Relaxed structures from a DFT study of interstitial Ni at the C core of the basal 90° Shockley partial in SiC (P63mc)

They can include metastable forms and reference structures, such as a clean host or a free molecule. Learned potentials proposed many of the starting structures, and made any amorphous part.

The defect in the dipole's cell (C448NiSi448, charge -2), relaxed in r2SCAN:
897
Lattice="19.5527 -20.1928 -1.5565 17.7566 20.1928 1.5522 0 0 12.3107" pbc="T T T"
Si 8.995 -2.398 -0.093
C 17.568 -17.968 -0.017
Si 19.358 -17.342 -0.014
C 19.446 -15.449 -0.013
Si 15.935 -14.8 -0.012
Si 21.234 -14.819 -0.014
C 15.97 -12.912 -0.011
C 21.28 -12.917 -0.013
Si 14.206 -12.282 -0.009
Si 19.51 -12.289 -0.012
Si 24.846 -12.299 -0.016
C 14.211 -10.414 -0.008
C 19.525 -10.399 -0.01
C 24.865 -10.389 -0.012
Si 12.435 -9.799 -0.006
Si 17.747 -9.772 -0.009
Si 23.085 -9.751 -0.011
Si 28.434 -9.761 -0.012
C 12.429 -7.936 -0.008
C 17.735 -7.885 -0.009
C 23.083 -7.842 -0.008
C 28.447 -7.83 -0.006
Si 8.893 -7.329 -0.01
Si 14.19 -7.304 -0.006
Si 19.5 -7.245 -0.008
Si 24.864 -7.195 -0.007
Si 30.24 -7.209 -0.015
C 8.902 -5.477 -0.019
C 14.167 -5.442 -0.006
C 19.457 -5.358 -0.008
C 24.84 -5.284 -0.002
C 30.267 -5.29 -0.02
Si 10.675 -4.896 -0.012
Si 5.432 -4.779 -0.007
Si 15.903 -4.765 -0.006
Si 21.217 -4.707 -0.009
Si 32.088 -4.693 -0.011
Si 26.627 -4.617 0.032
C 10.707 -3.073 -0.015
C 5.506 -2.89 0.001
C 15.826 -2.879 -0.006
C 21.111 -2.813 -0.013
C 32.167 -2.787 -0.017
Si 14.038 -2.29 -0.003
Si 3.792 -2.224 0.001
Si 19.29 -2.202 -0.008
Si 24.653 -2.114 0.012
Si 30.38 -2.11 -0.029
C 13.846 -0.403 -0.024
C 3.956 -0.326 0.004
C 19.09 -0.318 -0.011
C 35.998 -0.306 -0.01
C 26.574 -2.683 0.092
Ni 9.852 -0.42 0.101
Si 12.07 0.219 0.07
Si 27.171 0.539 0.372
Si 25.083 0.538 1.404
C 20.214 -17.977 1.528
Si 22.021 -17.355 1.53
C 22.105 -15.457 1.527
C 16.8 -15.437 1.525
Si 18.578 -14.81 1.525
Si 23.905 -14.837 1.525
C 13.324 -12.889 1.53
C 18.622 -12.915 1.526
C 23.946 -12.925 1.525
Si 16.856 -12.287 1.527
Si 22.174 -12.289 1.526
C 11.552 -10.417 1.534
C 16.866 -10.408 1.529
C 22.192 -10.39 1.528
C 27.539 -10.401 1.527
Si 9.777 -9.801 1.534
Si 15.09 -9.787 1.532
Si 20.411 -9.762 1.529
Si 25.761 -9.748 1.528
C 9.776 -7.94 1.53
C 15.079 -7.912 1.534
C 20.401 -7.864 1.531
C 25.768 -7.827 1.531
Si 11.548 -7.333 1.535
Si 16.838 -7.268 1.531
Si 22.174 -7.224 1.53
Si 27.555 -7.187 1.536
C 11.542 -5.486 1.537
C 6.285 -5.421 1.53
C 16.801 -5.392 1.531
C 22.133 -5.331 1.532
C 27.565 -5.267 1.548
Si 8.062 -4.815 1.519
Si 13.285 -4.818 1.533
Si 18.547 -4.733 1.532
Si 23.903 -4.674 1.534
Si 29.392 -4.657 1.533
C 13.252 -2.959 1.535
C 2.896 -2.855 1.542
C 8.126 -2.939 1.503
C 18.448 -2.844 1.53
C 23.791 -2.781 1.536
C 29.46 -2.76 1.533
Si 11.497 -2.362 1.524
Si 6.421 -2.255 1.522
Si 16.642 -2.232 1.542
Si 21.954 -2.175 1.532
Si 33.12 -2.177 1.526
C 11.29 -0.542 1.488
C 6.587 -0.361 1.527
C 1.326 -0.312 1.543
C 16.441 -0.35 1.529
C 21.708 -0.293 1.529
C 33.354 -0.284 1.498
Si 8.412 0.224 1.52
Si 3.131 0.312 1.546
Si 19.905 0.323 1.538
Si 35.154 0.333 1.52
Si 29.925 0.392 1.524
C 8.722 2.136 1.486
C 14.348 2.131 1.545
C 3.322 2.206 1.541
C 19.724 2.217 1.541
Si 10.608 2.675 1.522
Si 5.143 2.818 1.534
Si 16.12 2.788 1.547
Si 21.464 2.865 1.54
Si 31.852 2.89 1.543
C 10.622 4.619 1.529
C 5.224 4.719 1.536
C 16.047 4.689 1.543
C 21.392 4.751 1.547
C 31.916 4.775 1.543
Si 7.034 5.325 1.523
Si 12.424 5.263 1.544
Si 17.819 5.34 1.545
C 7.066 7.246 1.535
C 12.424 7.197 1.544
C 17.789 7.241 1.546
C 28.424 7.32 1.547
Si 10.644 7.843 1.541
Si 16 7.851 1.548
Si 21.34 7.892 1.549
C 10.656 9.768 1.545
C 16.005 9.753 1.548
C 21.333 9.771 1.549
C 26.646 9.779 1.549
Si 14.229 10.391 1.547
Si 19.562 10.399 1.548
Si 24.873 10.397 1.549
C 14.256 12.302 1.549
C 19.582 12.292 1.548
C 24.876 12.264 1.547
Si 16.047 12.925 1.549
Si 21.361 12.914 1.548
C 16.103 14.821 1.55
C 21.405 14.797 1.549
Si 16.259 17.992 1.55
Si 27.668 -2.093 1.607
Si 14.582 0.22 1.588
C 30.078 2.285 1.558
C 24.909 2.389 1.552
Si 26.659 2.993 1.603
C 26.661 4.848 1.576
Si 23.142 5.408 1.554
Si 28.422 5.458 1.55
C 23.117 7.287 1.552
Si 26.65 7.921 1.554
Si 17.902 15.451 1.55
C 18.007 17.347 1.553
C 28.157 -0.24 1.737
Si 8.986 -2.286 3.041
Si 24.694 -2.118 3.044
C 30.818 -0.252 3.014
C 24.421 -0.235 3
Si 22.562 0.361 3.047
C 17.563 -17.967 3.062
Si 19.354 -17.34 3.064
C 19.442 -15.447 3.064
Si 15.944 -14.786 3.066
Si 21.231 -14.817 3.064
C 15.976 -12.904 3.067
C 21.278 -12.916 3.064
Si 14.208 -12.283 3.071
Si 19.508 -12.288 3.066
Si 24.846 -12.297 3.064
C 14.211 -10.416 3.072
C 19.524 -10.399 3.068
C 24.865 -10.387 3.067
Si 12.437 -9.801 3.072
Si 17.746 -9.773 3.069
Si 23.085 -9.75 3.067
Si 28.435 -9.758 3.068
C 12.433 -7.94 3.072
C 17.733 -7.885 3.071
C 23.083 -7.841 3.069
C 28.447 -7.828 3.076
Si 8.899 -7.322 3.066
Si 14.189 -7.297 3.073
Si 19.498 -7.245 3.07
Si 24.865 -7.196 3.07
Si 30.241 -7.208 3.077
C 8.911 -5.466 3.058
C 14.165 -5.432 3.076
C 19.454 -5.359 3.072
C 24.843 -5.287 3.07
C 30.269 -5.29 3.085
Si 5.441 -4.77 3.07
Si 10.67 -4.849 3.071
Si 15.905 -4.765 3.074
Si 21.213 -4.709 3.07
Si 32.095 -4.701 3.074
Si 26.63 -4.619 3.077
C 10.686 -2.993 3.078
C 5.532 -2.878 3.07
C 15.827 -2.897 3.077
C 21.102 -2.818 3.07
C 32.186 -2.805 3.077
C 26.582 -2.687 3.079
Si 14.035 -2.253 3.08
Si 3.807 -2.223 3.078
Si 19.283 -2.205 3.072
Si 30.417 -2.114 3.07
C 13.851 -0.454 3.096
C 9.09 -0.402 3.053
C 3.978 -0.326 3.085
C 19.066 -0.322 3.068
C 35.99 -0.303 3.07
Si 10.941 0.153 3.145
Si 0.491 0.323 3.085
Si 5.788 0.282 3.089
Si 17.25 0.288 3.077
Si 32.56 0.357 3.05
C 11.456 2.042 3.09
C 6.014 2.177 3.077
C 17.06 2.187 3.076
C 22.355 2.248 3.08
C 32.703 2.251 3.075
C 27.523 2.376 3.149
Si 13.346 2.642 3.082
Si 7.855 2.777 3.052
Si 18.81 2.832 3.076
Si 24.068 2.933 3.101
Si 34.477 2.868 3.073
Si 29.272 2.997 3.093
C 13.32 4.604 3.08
C 7.914 4.685 3.067
C 18.731 4.722 3.08
C 24.027 4.804 3.103
C 29.296 4.848 3.084
Si 9.731 5.274 3.076
Si 15.113 5.284 3.081
Si 20.49 5.372 3.084
Si 25.779 5.449 3.11
Si 31.066 5.433 3.082
C 9.746 7.21 3.08
C 15.102 7.208 3.083
C 20.459 7.263 3.086
C 25.769 7.314 3.097
Si 13.318 7.838 3.082
Si 7.97 7.869 3.078
Si 18.677 7.873 3.084
Si 23.994 7.913 3.091
Si 29.309 7.917 3.087
C 13.329 9.754 3.084
C 18.674 9.764 3.085
C 23.988 9.779 3.088
Si 11.554 10.412 3.084
Si 16.9 10.392 3.085
Si 22.219 10.405 3.086
C 11.573 12.34 3.087
C 16.926 12.294 3.086
C 22.232 12.287 3.086
Si 13.372 12.945 3.085
Si 18.71 12.922 3.087
Si 24.01 12.899 3.084
C 13.418 14.847 3.086
C 18.765 14.812 3.089
Si 20.555 15.443 3.089
Si 15.229 15.463 3.088
C 15.33 17.362 3.087
Si 18.916 17.984 3.093
Si 27.875 0.565 3.442
Si 29.967 0.538 4.471
C 20.212 -17.976 4.601
Si 22.017 -17.352 4.604
C 22.102 -15.454 4.602
C 16.797 -15.438 4.604
Si 18.575 -14.81 4.604
Si 23.902 -14.833 4.601
C 13.321 -12.896 4.609
C 18.62 -12.915 4.605
C 23.944 -12.923 4.601
Si 16.855 -12.286 4.607
Si 22.172 -12.288 4.603
C 11.552 -10.417 4.611
C 16.865 -10.407 4.609
C 22.192 -10.389 4.606
C 27.539 -10.397 4.605
Si 9.777 -9.801 4.61
Si 15.09 -9.784 4.61
Si 20.411 -9.76 4.607
Si 25.761 -9.745 4.606
C 9.777 -7.941 4.604
C 15.078 -7.908 4.613
C 20.403 -7.862 4.608
C 25.767 -7.823 4.609
Si 11.547 -7.33 4.606
Si 16.837 -7.266 4.612
Si 22.177 -7.221 4.608
Si 27.55 -7.176 4.615
C 11.54 -5.48 4.607
C 6.284 -5.43 4.605
C 16.798 -5.39 4.615
C 22.141 -5.325 4.609
C 27.543 -5.242 4.626
Si 8.06 -4.829 4.594
Si 13.276 -4.805 4.613
Si 18.545 -4.732 4.611
Si 23.915 -4.667 4.607
Si 29.346 -4.606 4.61
C 8.118 -2.965 4.568
C 2.905 -2.853 4.618
C 13.228 -2.933 4.623
C 18.444 -2.843 4.614
C 23.826 -2.765 4.598
C 29.343 -2.632 4.605
Si 6.425 -2.266 4.617
Si 16.638 -2.227 4.611
Si 21.966 -2.172 4.601
Si 33.131 -2.178 4.607
C 1.349 -0.312 4.625
C 16.443 -0.345 4.629
C 21.71 -0.293 4.577
C 33.355 -0.286 4.604
Si 8.38 0.242 4.555
Si 14.583 0.231 4.585
Si 3.169 0.308 4.643
Si 19.904 0.323 4.596
Si 35.152 0.335 4.612
Si 25.123 0.389 4.6
C 8.732 2.132 4.594
C 14.364 2.139 4.609
C 3.339 2.202 4.63
C 19.719 2.217 4.612
C 24.957 2.287 4.633
C 30.136 2.388 4.621
Si 10.618 2.696 4.631
Si 5.167 2.806 4.635
Si 16.128 2.793 4.608
Si 21.457 2.865 4.615
Si 31.886 2.933 4.616
C 10.625 4.631 4.628
C 5.232 4.713 4.623
C 16.053 4.692 4.616
C 21.389 4.752 4.621
C 31.936 4.804 4.619
Si 7.04 5.326 4.617
Si 12.43 5.268 4.617
Si 17.822 5.342 4.617
Si 23.135 5.421 4.629
Si 28.422 5.447 4.633
C 7.068 7.247 4.619
C 12.426 7.201 4.62
C 17.791 7.243 4.621
C 23.113 7.296 4.629
C 28.424 7.313 4.627
Si 10.646 7.849 4.619
Si 16.002 7.852 4.618
Si 21.338 7.896 4.624
Si 26.651 7.92 4.632
C 10.657 9.772 4.622
C 16.006 9.755 4.62
C 21.332 9.775 4.624
C 26.647 9.779 4.626
Si 14.23 10.394 4.621
Si 19.562 10.402 4.623
Si 24.875 10.4 4.625
C 14.256 12.305 4.624
C 19.584 12.294 4.625
C 24.88 12.27 4.622
Si 16.047 12.926 4.624
Si 21.364 12.918 4.625
C 16.103 14.822 4.626
C 21.413 14.803 4.626
Si 17.902 15.453 4.627
C 18.007 17.351 4.631
Si 16.257 17.993 4.628
Si 11.462 -2.37 4.658
Si 27.388 -2.064 4.674
C 6.594 -0.366 4.65
Si 26.665 2.975 4.676
C 26.659 4.834 4.651
C 26.899 -0.232 4.8
C 10.962 -0.567 4.945
C 9.484 -0.558 5.752
C 17.565 -17.968 6.136
Si 19.353 -17.341 6.138
C 19.442 -15.448 6.141
Si 15.934 -14.8 6.143
Si 21.229 -14.816 6.14
C 15.969 -12.912 6.145
C 21.277 -12.915 6.141
Si 14.205 -12.282 6.146
Si 19.508 -12.287 6.143
Si 24.845 -12.295 6.139
C 14.21 -10.415 6.147
C 19.524 -10.398 6.145
C 24.865 -10.385 6.144
Si 12.436 -9.8 6.149
Si 17.747 -9.771 6.147
Si 28.435 -9.755 6.144
Si 23.084 -9.749 6.145
C 12.429 -7.936 6.148
C 17.735 -7.884 6.149
C 23.083 -7.84 6.147
C 28.448 -7.826 6.149
Si 8.896 -7.332 6.143
Si 19.5 -7.244 6.148
Si 24.864 -7.194 6.148
Si 30.241 -7.207 6.141
C 8.908 -5.486 6.133
C 19.458 -5.357 6.148
C 30.268 -5.289 6.136
Si 5.437 -4.788 6.146
Si 21.217 -4.707 6.147
Si 32.088 -4.693 6.144
C 5.52 -2.907 6.143
C 21.111 -2.813 6.143
C 32.166 -2.787 6.137
Si 8.999 -2.378 6.099
Si 19.29 -2.201 6.146
Si 30.379 -2.11 6.126
C 19.089 -0.316 6.149
C 24.243 -0.26 6.103
C 36.003 -0.305 6.142
C 30.638 -0.219 6.078
Si 17.269 0.299 6.15
Si 22.498 0.352 6.127
Si 32.491 0.368 6.121
C 11.673 2.122 6.149
Si 13.453 2.771 6.143
Si 14.186 -7.293 6.15
C 14.158 -5.423 6.155
C 24.84 -5.283 6.153
Si 10.672 -4.89 6.159
Si 15.897 -4.757 6.151
Si 26.628 -4.617 6.187
C 10.688 -3.069 6.177
C 15.81 -2.87 6.155
C 26.574 -2.683 6.247
Si 14.019 -2.265 6.159
Si 3.813 -2.228 6.162
Si 24.653 -2.114 6.167
C 13.803 -0.382 6.17
C 4.025 -0.331 6.198
Si 11.998 0.215 6.229
Si 0.491 0.323 6.155
Si 5.884 0.262 6.238
C 6.063 2.167 6.185
C 17.064 2.195 6.152
C 22.345 2.248 6.15
C 32.69 2.252 6.153
C 27.512 2.355 6.228
Si 7.923 2.762 6.152
Si 18.816 2.835 6.152
Si 24.062 2.937 6.154
Si 29.264 2.946 6.176
Si 34.471 2.865 6.154
C 7.932 4.682 6.157
C 13.371 4.676 6.156
C 18.734 4.726 6.157
C 24.024 4.806 6.16
C 29.289 4.817 6.17
Si 9.743 5.295 6.162
Si 15.147 5.322 6.155
Si 20.493 5.373 6.16
Si 25.778 5.447 6.183
Si 31.059 5.421 6.16
C 9.749 7.223 6.161
C 15.118 7.23 6.16
C 20.461 7.265 6.163
C 25.768 7.313 6.172
Si 13.329 7.849 6.156
Si 7.971 7.877 6.157
Si 18.678 7.875 6.16
Si 23.994 7.912 6.167
Si 29.309 7.918 6.164
C 13.333 9.759 6.159
C 18.675 9.765 6.161
C 23.988 9.779 6.164
Si 11.557 10.411 6.161
Si 16.9 10.393 6.16
Si 22.218 10.404 6.163
C 11.579 12.331 6.165
C 16.926 12.295 6.163
C 22.232 12.285 6.163
Si 13.375 12.943 6.165
Si 18.711 12.922 6.163
Si 24.009 12.894 6.161
C 13.424 14.844 6.167
C 18.767 14.813 6.165
Si 20.559 15.444 6.166
Si 15.233 15.462 6.166
C 15.337 17.361 6.167
Si 18.924 17.984 6.17
Si 27.171 0.539 6.527
Si 9.433 0.224 7.456
C 8.129 -2.978 7.649
Si 25.083 0.538 7.559
C 8.97 2.142 7.613
C 20.206 -17.977 7.677
Si 22.011 -17.351 7.676
C 22.1 -15.454 7.677
C 16.799 -15.437 7.681
Si 18.577 -14.809 7.68
Si 23.899 -14.832 7.672
C 13.324 -12.89 7.686
C 18.621 -12.915 7.682
C 23.943 -12.922 7.677
Si 16.855 -12.287 7.683
Si 22.172 -12.287 7.68
C 11.552 -10.418 7.689
C 16.865 -10.408 7.684
C 22.191 -10.388 7.683
C 27.54 -10.398 7.682
Si 9.777 -9.803 7.69
Si 15.09 -9.786 7.686
Si 20.411 -9.761 7.684
Si 25.762 -9.747 7.683
C 9.775 -7.943 7.685
C 15.08 -7.91 7.685
C 20.402 -7.864 7.686
C 25.768 -7.825 7.686
Si 11.547 -7.337 7.691
Si 16.838 -7.265 7.686
Si 22.175 -7.224 7.686
Si 27.555 -7.185 7.692
C 11.539 -5.493 7.695
C 6.28 -5.433 7.687
C 16.799 -5.384 7.687
C 22.134 -5.331 7.687
C 27.565 -5.266 7.703
Si 8.064 -4.823 7.669
Si 13.266 -4.801 7.692
Si 18.547 -4.731 7.686
Si 23.904 -4.674 7.69
Si 29.392 -4.657 7.689
C 2.897 -2.863 7.692
C 13.212 -2.914 7.702
C 18.447 -2.84 7.685
C 23.792 -2.78 7.691
C 29.46 -2.76 7.688
Si 6.416 -2.341 7.698
Si 11.432 -2.331 7.714
Si 16.644 -2.225 7.687
Si 21.956 -2.174 7.687
Si 33.12 -2.178 7.68
C 1.328 -0.314 7.694
C 16.44 -0.34 7.694
C 21.712 -0.292 7.684
C 33.353 -0.284 7.651
Si 3.135 0.309 7.703
Si 14.622 0.271 7.7
Si 19.911 0.326 7.69
Si 35.151 0.334 7.671
Si 29.924 0.392 7.679
C 3.327 2.205 7.698
C 14.387 2.17 7.697
C 19.725 2.22 7.693
C 30.078 2.285 7.713
C 24.908 2.389 7.707
Si 5.157 2.813 7.696
Si 10.755 2.769 7.684
Si 16.152 2.813 7.693
Si 21.465 2.867 7.693
Si 31.852 2.89 7.698
C 5.227 4.718 7.693
C 10.683 4.676 7.696
C 16.064 4.708 7.697
C 21.392 4.753 7.7
C 26.661 4.848 7.731
C 31.916 4.774 7.698
Si 7.037 5.333 7.682
Si 12.465 5.313 7.696
Si 17.831 5.351 7.697
Si 23.142 5.409 7.708
Si 28.422 5.458 7.705
C 12.44 7.228 7.698
C 17.796 7.249 7.7
C 7.066 7.253 7.693
C 23.118 7.288 7.706
C 28.424 7.32 7.702
Si 10.651 7.855 7.699
Si 16.009 7.863 7.698
Si 21.34 7.893 7.702
Si 26.65 7.921 7.709
C 10.659 9.776 7.701
C 16.008 9.761 7.7
C 21.333 9.773 7.701
C 26.646 9.779 7.703
Si 14.23 10.396 7.701
Si 19.562 10.4 7.701
Si 24.873 10.398 7.703
C 14.257 12.305 7.703
C 19.582 12.291 7.702
C 24.876 12.265 7.7
Si 16.048 12.926 7.703
Si 21.362 12.913 7.702
C 16.104 14.821 7.704
C 21.408 14.793 7.702
Si 17.903 15.451 7.704
C 18.009 17.347 7.706
Si 16.261 17.992 7.703
Si 27.668 -2.093 7.763
C 6.675 -0.482 7.823
C 11.209 -0.424 7.796
Si 26.658 2.993 7.758
C 28.156 -0.24 7.893
C 8.105 -0.428 8.538
C 17.562 -17.968 9.217
Si 19.352 -17.341 9.217
C 19.441 -15.448 9.219
Si 15.945 -14.787 9.221
Si 21.229 -14.817 9.217
C 15.976 -12.905 9.223
C 21.277 -12.915 9.219
Si 14.208 -12.284 9.226
Si 19.508 -12.288 9.221
Si 24.847 -12.299 9.215
C 14.212 -10.417 9.226
C 19.523 -10.398 9.223
C 24.866 -10.388 9.221
Si 12.438 -9.804 9.227
Si 17.746 -9.773 9.224
Si 23.085 -9.751 9.222
Si 28.435 -9.757 9.224
C 12.434 -7.944 9.225
C 17.734 -7.884 9.225
C 23.084 -7.842 9.224
C 28.447 -7.827 9.232
Si 8.894 -7.329 9.222
Si 14.19 -7.3 9.222
Si 19.499 -7.245 9.225
Si 24.865 -7.196 9.225
Si 30.241 -7.208 9.233
C 8.897 -5.482 9.214
C 14.166 -5.434 9.219
C 19.455 -5.358 9.225
C 24.843 -5.287 9.225
C 30.269 -5.29 9.241
Si 10.646 -4.851 9.214
Si 5.429 -4.797 9.232
Si 15.901 -4.76 9.225
Si 21.215 -4.709 9.225
Si 32.095 -4.701 9.23
Si 26.631 -4.62 9.232
C 10.638 -3.007 9.218
C 5.506 -2.92 9.237
C 15.821 -2.87 9.226
C 21.104 -2.818 9.224
C 32.186 -2.806 9.233
C 26.583 -2.687 9.234
Si 14.033 -2.268 9.234
Si 3.794 -2.237 9.232
Si 19.287 -2.203 9.225
Si 24.695 -2.118 9.199
Si 30.417 -2.115 9.225
C 3.943 -0.337 9.246
C 19.075 -0.319 9.221
C 30.818 -0.252 9.169
C 35.982 -0.304 9.22
C 24.423 -0.235 9.155
Si 0.478 0.323 9.23
Si 17.273 0.303 9.228
Si 22.565 0.362 9.202
Si 32.56 0.357 9.205
C 11.676 2.124 9.247
C 6.04 2.154 9.213
C 17.071 2.199 9.233
C 22.354 2.249 9.235
C 32.703 2.251 9.23
Si 7.926 2.744 9.152
Si 13.46 2.781 9.244
Si 18.822 2.84 9.232
Si 34.476 2.867 9.228
Si 29.272 2.997 9.249
C 7.935 4.67 9.195
C 13.375 4.683 9.237
C 18.737 4.73 9.237
C 29.296 4.848 9.24
Si 9.748 5.284 9.228
Si 15.152 5.329 9.238
Si 20.495 5.375 9.239
Si 31.066 5.432 9.238
C 9.75 7.217 9.236
C 15.12 7.236 9.239
C 20.462 7.265 9.241
Si 7.972 7.874 9.232
Si 13.329 7.854 9.24
Si 18.68 7.877 9.239
Si 23.993 7.912 9.246
Si 29.309 7.916 9.242
C 13.332 9.764 9.242
C 18.675 9.766 9.24
C 23.988 9.777 9.242
Si 11.555 10.417 9.241
Si 16.9 10.395 9.24
Si 22.217 10.402 9.241
C 11.573 12.343 9.243
C 16.925 12.295 9.242
C 22.229 12.282 9.241
Si 13.373 12.946 9.241
Si 18.709 12.92 9.242
Si 24.007 12.893 9.241
C 13.418 14.848 9.241
C 18.764 14.81 9.242
Si 20.555 15.436 9.242
Si 15.23 15.463 9.242
C 15.33 17.362 9.24
Si 18.918 17.981 9.244
Si 8.922 -2.172 9.277
C 13.813 -0.376 9.254
Si 11.988 0.228 9.297
Si 5.744 0.251 9.258
C 27.523 2.376 9.304
Si 24.067 2.933 9.257
C 24.027 4.805 9.258
Si 25.779 5.449 9.265
C 25.769 7.314 9.252
Si 27.875 0.564 9.598
Si 8.31 0.272 10.305
C 9.722 -0.794 10.602
Si 29.968 0.538 10.626
Si 23.903 -14.835 10.749
C 11.54 -5.485 10.749
Si 8.035 -4.847 10.744
C 8.053 -3.007 10.742
C 21.713 -0.293 10.731
C 8.755 2.119 10.705
Si 7.04 5.317 10.747
C 20.211 -17.977 10.755
Si 22.015 -17.352 10.753
C 22.103 -15.455 10.754
C 16.798 -15.439 10.76
Si 18.577 -14.811 10.76
C 13.321 -12.896 10.764
C 18.621 -12.916 10.761
C 23.945 -12.924 10.754
Si 16.856 -12.287 10.763
Si 22.173 -12.289 10.758
C 11.552 -10.417 10.766
C 16.866 -10.408 10.764
C 22.192 -10.39 10.761
C 27.538 -10.403 10.759
Si 9.776 -9.802 10.767
Si 15.091 -9.786 10.763
Si 20.412 -9.761 10.762
Si 25.762 -9.748 10.761
C 9.774 -7.941 10.762
C 15.08 -7.91 10.763
C 20.403 -7.863 10.763
C 25.767 -7.825 10.765
Si 11.546 -7.334 10.758
Si 16.838 -7.266 10.764
Si 22.178 -7.221 10.763
Si 27.55 -7.177 10.771
C 6.266 -5.453 10.768
C 16.799 -5.387 10.763
C 22.141 -5.325 10.764
C 27.543 -5.243 10.782
Si 13.289 -4.832 10.762
Si 18.547 -4.733 10.764
Si 23.915 -4.667 10.762
Si 29.346 -4.606 10.766
C 13.265 -2.973 10.762
C 2.892 -2.861 10.772
C 18.447 -2.842 10.764
C 23.826 -2.765 10.754
C 29.343 -2.633 10.761
Si 11.504 -2.436 10.753
Si 6.394 -2.276 10.772
Si 16.648 -2.229 10.768
Si 21.967 -2.172 10.756
Si 33.131 -2.178 10.763
Si 27.388 -2.064 10.83
C 11.209 -0.587 10.789
C 6.574 -0.38 10.802
C 1.316 -0.314 10.772
C 16.458 -0.343 10.766
C 33.354 -0.286 10.76
Si 3.118 0.31 10.779
Si 14.652 0.27 10.775
Si 19.909 0.325 10.752
Si 35.151 0.334 10.767
Si 25.123 0.389 10.756
C 3.324 2.204 10.767
C 14.395 2.169 10.78
C 19.72 2.219 10.77
C 24.956 2.287 10.788
C 30.136 2.388 10.777
Si 10.668 2.671 10.763
Si 5.153 2.812 10.754
Si 16.156 2.813 10.778
Si 21.459 2.866 10.773
Si 31.886 2.933 10.772
Si 26.665 2.975 10.832
C 10.639 4.617 10.769
C 5.227 4.716 10.76
C 16.065 4.708 10.777
C 21.39 4.753 10.778
C 26.659 4.834 10.807
C 31.936 4.803 10.774
Si 12.438 5.283 10.774
Si 17.832 5.351 10.778
Si 23.136 5.421 10.785
Si 28.422 5.447 10.789
C 7.067 7.242 10.764
C 12.428 7.21 10.775
C 17.796 7.249 10.779
C 23.114 7.296 10.784
C 28.424 7.312 10.783
Si 10.646 7.851 10.775
Si 16.008 7.862 10.779
Si 21.338 7.895 10.781
Si 26.651 7.919 10.788
C 10.657 9.773 10.778
C 16.008 9.76 10.78
C 21.331 9.772 10.78
C 26.647 9.777 10.782
Si 14.23 10.396 10.781
Si 19.56 10.399 10.78
Si 24.873 10.395 10.781
C 14.256 12.306 10.781
C 19.579 12.29 10.781
C 24.875 12.262 10.779
Si 16.047 12.926 10.781
Si 21.358 12.909 10.781
C 16.102 14.821 10.781
C 21.401 14.788 10.781
Si 17.901 15.45 10.781
C 18.005 17.348 10.782
Si 16.254 17.992 10.78
C 26.899 -0.232 10.956
C 30.639 -0.219 12.234
C 24.242 -0.26 12.259
Si 0.484 0.323 12.313
Si 5.771 0.285 12.314
Si 17.271 0.296 12.313
Si 22.497 0.351 12.284
Si 32.492 0.367 12.278
C 11.646 2.101 12.309
C 6.004 2.179 12.297
C 17.064 2.192 12.317
C 22.345 2.247 12.307
C 32.691 2.252 12.309
Si 7.852 2.754 12.255
Si 13.438 2.77 12.316
Si 18.816 2.834 12.315
Si 24.062 2.937 12.311
Si 29.264 2.946 12.331
Si 34.473 2.864 12.31
C 7.915 4.673 12.286
C 13.361 4.67 12.313
C 18.734 4.725 12.317
C 24.024 4.806 12.317
C 29.289 4.817 12.326
Si 9.729 5.273 12.302
Si 15.141 5.319 12.315
Si 20.493 5.372 12.319
Si 25.778 5.446 12.339
Si 31.059 5.421 12.316
C 9.746 7.21 12.31
C 15.114 7.227 12.315
C 20.461 7.264 12.32
C 25.768 7.312 12.328
Si 13.323 7.839 12.317
Si 7.97 7.868 12.307
Si 18.678 7.874 12.32
Si 23.993 7.911 12.324
Si 29.309 7.918 12.319
C 13.332 9.754 12.318
C 18.674 9.764 12.32
C 23.987 9.777 12.321
Si 11.556 10.408 12.318
Si 16.899 10.392 12.32
Si 22.215 10.399 12.32
C 11.579 12.329 12.321
C 16.924 12.293 12.321
C 22.224 12.277 12.32
Si 13.375 12.943 12.322
Si 18.708 12.92 12.32
Si 24 12.882 12.319
C 13.424 14.844 12.323
C 18.762 14.81 12.321
Si 20.552 15.438 12.321
Si 15.232 15.462 12.321
C 15.337 17.361 12.322
Si 18.913 17.982 12.323
C 27.512 2.355 12.383
